Relaxed structures: Pmc21 AlInN2(010) [wurtzite (10-10)] on Cmcm MgTi2O5(110)

3 cells of AlInN2(010) on 1 of MgTi2O5(110), with [001] along [1-10]; the film is strained by +1.1% and −3.1% in the plane and +0.9% along its normal. The learned potential PET-MAD placed the film on the substrate, for up to three pairs of terminations. DFT then relaxed up to 6 Å on each side of the interface, with the rest of the substrate held and the rest of the film rigid, and the same atoms of each slab alone.

The strained slab of Pmc21 AlInN2(010) [wurtzite (10-10)] alone (24 Al, 24 In and 48 N atoms), relaxed in r2SCAN+rVV10:
96
Lattice="5.1989 0 0 0 9.9689 0 0 0 34.56" pbc="T T F"
N 1.034 2.488 6.781
N 1.034 5.811 6.781
N 1.034 9.134 6.781
In 4.181 2.489 6.866
In 4.181 5.812 6.866
In 4.181 9.134 6.866
Al 1.461 0.827 7.564
Al 1.461 4.15 7.564
Al 1.461 7.473 7.564
N 3.315 0.827 7.8
N 3.315 4.15 7.8
N 3.315 7.473 7.8
N 0.726 0.827 9.344
N 0.726 4.149 9.344
N 0.726 7.472 9.344
Al 4.076 0.827 9.536
Al 4.076 4.15 9.536
Al 4.076 7.473 9.536
In 1.429 2.488 10.44
N 3.597 2.489 10.368
In 1.429 5.811 10.44
N 3.598 5.812 10.368
In 1.429 9.134 10.44
N 3.597 9.135 10.368
In 4.041 2.49 12.485
In 4.041 5.813 12.485
In 4.041 9.136 12.485
N 1.005 2.483 12.577
N 1.005 5.806 12.577
N 1.005 9.129 12.577
Al 1.474 0.825 13.444
Al 1.474 4.148 13.444
Al 1.474 7.471 13.444
N 3.332 0.833 13.591
N 3.332 4.156 13.591
N 3.332 7.479 13.591
N 0.732 0.832 15.158
N 0.732 4.155 15.158
N 0.732 7.478 15.158
Al 4.073 0.824 15.306
Al 4.073 4.147 15.306
Al 4.073 7.47 15.306
N 3.605 2.483 16.172
N 3.605 5.806 16.172
N 3.605 9.129 16.172
In 1.442 2.489 16.266
In 1.442 5.812 16.266
In 1.442 9.134 16.266
In 4.041 2.49 18.296
In 4.041 5.813 18.296
In 4.041 9.136 18.296
N 1.005 2.483 18.388
N 1.005 5.806 18.388
N 1.005 9.129 18.388
Al 1.474 0.825 19.255
Al 1.474 4.148 19.255
Al 1.474 7.471 19.255
N 3.332 0.833 19.402
N 3.332 4.156 19.402
N 3.332 7.479 19.402
N 0.732 0.832 20.969
N 0.732 4.155 20.969
N 0.732 7.478 20.969
Al 4.073 0.824 21.116
Al 4.073 4.147 21.116
Al 4.073 7.47 21.116
N 3.605 2.483 21.983
N 3.605 5.806 21.983
N 3.605 9.129 21.983
In 1.442 2.489 22.077
In 1.442 5.812 22.077
In 1.442 9.134 22.077
In 4.028 2.486 24.108
In 4.028 5.808 24.108
In 4.028 9.131 24.108
N 0.993 2.487 24.187
N 0.993 5.809 24.187
N 0.993 9.133 24.187
Al 1.475 0.825 25.009
Al 1.475 4.148 25.009
Al 1.475 7.471 25.009
N 3.326 0.825 25.207
N 3.326 4.148 25.207
N 3.326 7.471 25.207
N 0.716 0.824 26.751
N 0.716 4.147 26.751
N 0.716 7.47 26.751
Al 4.059 0.823 26.981
Al 4.059 4.146 26.981
Al 4.059 7.469 26.981
In 1.586 2.486 27.674
In 1.586 5.809 27.674
In 1.586 9.131 27.674
N 3.632 2.485 27.779
N 3.632 5.808 27.779
N 3.632 9.13 27.779
